Relaxed surfaces of MnTi2O6 (Pnnm)

Miller indices refer to the conventional cell with roughly a = 13.6 Å, b = 4.5 Å, c = 2.9 Å. A slab's termination, or an adsorbate's site, needn't be the most stable one. Unless it was free, the lattice is the bulk crystal's, which may come from another functional.

A (100) slab with H2O added as an adsorbate (2 H, 8 Mn, 49 O and 16 Ti atoms), relaxed in r2SCAN+U with the first 20 atoms held:
75
Lattice="5.8794 0 0 0 9.0661 0 0 0 27.7537" pbc="T T F"
O 2.936 1.656 6.035
O 5.876 1.655 6.035
O 2.936 6.2 6.032
O 5.875 6.202 6.031
Ti 1.467 2.142 7.026
Ti 4.406 2.142 7.027
Ti 1.466 6.681 7.025
Ti 4.406 6.681 7.026
O 2.935 3.295 7.803
O 5.874 3.295 7.803
O 2.935 7.829 7.809
O 5.875 7.828 7.81
O 1.466 0.869 8.383
O 4.406 0.869 8.383
O 1.466 5.401 8.376
O 4.406 5.401 8.377
Mn 2.935 4.474 9.206
Mn 5.874 4.474 9.206
Mn 2.935 9.008 9.211
Mn 5.875 9.008 9.211
O 1.466 3.605 10.033
O 4.405 3.605 10.032
O 1.466 8.141 10.037
O 4.406 8.141 10.037
O 2.937 1.293 10.593
O 5.876 1.293 10.592
O 2.936 5.825 10.59
O 5.877 5.827 10.591
Ti 1.462 2.198 11.464
Ti 4.404 2.197 11.464
Ti 1.468 6.737 11.466
Ti 4.397 6.738 11.466
O 2.938 3.127 12.335
O 5.878 3.128 12.333
O 2.938 7.657 12.336
O 5.878 7.66 12.34
O 1.466 0.862 12.924
O 4.41 0.862 12.924
O 1.469 5.39 12.924
O 4.407 5.39 12.924
Ti 2.933 4.458 13.784
Ti 5.872 4.468 13.785
Ti 2.931 9.025 13.826
Ti 5.871 8.993 13.787
O 1.464 3.558 14.666
O 4.41 3.557 14.665
O 1.464 8.092 14.671
O 4.409 8.093 14.672
O 2.935 1.338 15.223
O 5.876 1.343 15.236
O 2.936 5.876 15.212
O 5.875 5.872 15.22
Mn 1.468 6.727 16.045
Mn 4.402 6.727 16.045
Mn 1.443 2.232 16.055
Mn 4.427 2.231 16.054
O 2.937 3.124 16.849
O 5.875 3.155 16.898
O 2.936 7.67 16.875
O 5.876 7.661 16.881
O 1.489 5.545 17.439
O 4.381 5.546 17.439
O 1.467 1.026 17.466
O 4.402 1.024 17.463
Ti 2.936 4.377 18.188
Ti 2.936 8.934 18.222
Ti 5.875 8.974 18.175
Ti 5.875 4.5 18.392
O 1.496 3.85 19.206
O 4.374 3.854 19.208
O 1.456 8.409 19.209
O 4.414 8.411 19.21
O 5.878 6.111 19.809
H 0.758 6.725 19.756
H 5.115 6.719 19.765

A (100) slab with NH3 added as an adsorbate (3 H, 8 Mn, 1 N, 48 O and 16 Ti atoms), relaxed in r2SCAN+U with the first 20 atoms held:
76
Lattice="5.8794 0 0 0 9.0661 0 0 0 27.7537" pbc="T T F"
O 2.936 1.656 6.035
O 5.876 1.655 6.035
O 2.936 6.2 6.032
O 5.875 6.202 6.031
Ti 1.467 2.142 7.026
Ti 4.406 2.142 7.027
Ti 1.466 6.681 7.025
Ti 4.406 6.681 7.026
O 2.935 3.295 7.803
O 5.874 3.295 7.803
O 2.935 7.829 7.809
O 5.875 7.828 7.81
O 1.466 0.869 8.383
O 4.406 0.869 8.383
O 1.466 5.401 8.376
O 4.406 5.401 8.377
Mn 2.935 4.474 9.206
Mn 5.874 4.474 9.206
Mn 2.935 9.008 9.211
Mn 5.875 9.008 9.211
O 1.466 3.605 10.033
O 4.405 3.605 10.033
O 1.466 8.142 10.037
O 4.406 8.142 10.036
O 2.937 1.293 10.593
O 5.877 1.293 10.593
O 2.937 5.825 10.589
O 5.877 5.827 10.591
Ti 1.462 2.197 11.465
Ti 4.404 2.197 11.467
Ti 1.468 6.738 11.464
Ti 4.397 6.739 11.464
O 2.939 3.128 12.335
O 5.879 3.13 12.333
O 2.939 7.658 12.335
O 5.879 7.66 12.338
O 1.467 0.857 12.924
O 4.411 0.856 12.923
O 1.471 5.398 12.924
O 4.407 5.398 12.925
Ti 2.934 4.462 13.786
Ti 5.874 4.475 13.783
Ti 2.933 9.022 13.825
Ti 5.873 8.985 13.788
O 1.465 3.563 14.657
O 4.411 3.562 14.657
O 1.465 8.087 14.679
O 4.41 8.088 14.68
O 2.936 1.339 15.211
O 5.877 1.345 15.222
O 2.937 5.872 15.229
O 5.876 5.871 15.233
Mn 1.443 2.231 16.041
Mn 4.431 2.231 16.04
Mn 1.468 6.728 16.06
Mn 4.404 6.729 16.059
O 2.938 3.129 16.836
O 5.876 3.152 16.878
O 2.938 7.667 16.892
O 5.877 7.659 16.902
O 1.466 1.032 17.448
O 4.407 1.031 17.444
O 1.484 5.545 17.459
O 4.389 5.546 17.459
Ti 2.936 4.363 18.187
Ti 2.937 8.96 18.215
Ti 5.876 8.984 18.193
Ti 5.876 4.49 18.381
O 1.5 3.826 19.208
O 4.372 3.827 19.209
O 1.463 8.472 19.23
O 4.409 8.476 19.231
N 0.002 6.012 19.99
H 0.803 6.643 19.951
H 5.067 6.623 19.977
H 0.023 5.517 20.874

A (100) slab (8 Mn, 48 O and 16 Ti atoms), relaxed in r2SCAN+U with the first 20 atoms held:
72
Lattice="5.8794 0 0 0 9.0661 0 0 0 27.7537" pbc="T T F"
O 2.936 1.656 6.035
O 5.876 1.655 6.035
O 2.936 6.2 6.032
O 5.875 6.202 6.031
Ti 1.467 2.142 7.026
Ti 4.406 2.142 7.027
Ti 1.466 6.681 7.025
Ti 4.406 6.681 7.026
O 2.935 3.295 7.803
O 5.874 3.295 7.803
O 2.935 7.829 7.809
O 5.875 7.828 7.81
O 1.466 0.869 8.383
O 4.406 0.869 8.383
O 1.466 5.401 8.376
O 4.406 5.401 8.377
Mn 2.935 4.474 9.206
Mn 5.874 4.474 9.206
Mn 2.935 9.008 9.211
Mn 5.875 9.008 9.211
O 1.466 3.606 10.033
O 4.405 3.607 10.033
O 1.466 8.14 10.037
O 4.406 8.14 10.037
O 2.937 1.295 10.593
O 5.876 1.294 10.593
O 2.937 5.827 10.59
O 5.876 5.826 10.59
Ti 1.462 2.201 11.466
Ti 4.401 2.201 11.466
Ti 1.462 6.732 11.465
Ti 4.402 6.732 11.465
O 2.938 3.129 12.336
O 5.878 3.13 12.335
O 2.938 7.661 12.336
O 5.878 7.66 12.336
O 1.468 0.862 12.924
O 4.407 0.862 12.924
O 1.469 5.395 12.924
O 4.408 5.395 12.924
Ti 2.932 4.467 13.795
Ti 5.871 4.467 13.795
Ti 2.932 8.999 13.794
Ti 5.872 9 13.794
O 1.467 3.56 14.669
O 4.407 3.56 14.668
O 1.467 8.094 14.669
O 4.406 8.094 14.668
O 2.936 1.341 15.224
O 5.877 1.34 15.225
O 2.936 5.874 15.225
O 5.876 5.874 15.224
Mn 1.467 2.207 16.051
Mn 4.407 2.208 16.052
Mn 1.466 6.742 16.052
Mn 4.406 6.741 16.052
O 2.937 3.135 16.881
O 5.877 3.134 16.881
O 2.937 7.668 16.881
O 5.877 7.668 16.881
O 1.467 1.028 17.453
O 4.406 1.028 17.453
O 1.466 5.561 17.452
O 4.406 5.561 17.453
Ti 2.936 4.412 18.235
Ti 5.876 4.412 18.235
Ti 2.938 8.945 18.236
Ti 5.878 8.945 18.235
O 1.466 3.931 19.228
O 4.406 3.932 19.229
O 1.468 8.465 19.23
O 4.408 8.464 19.229
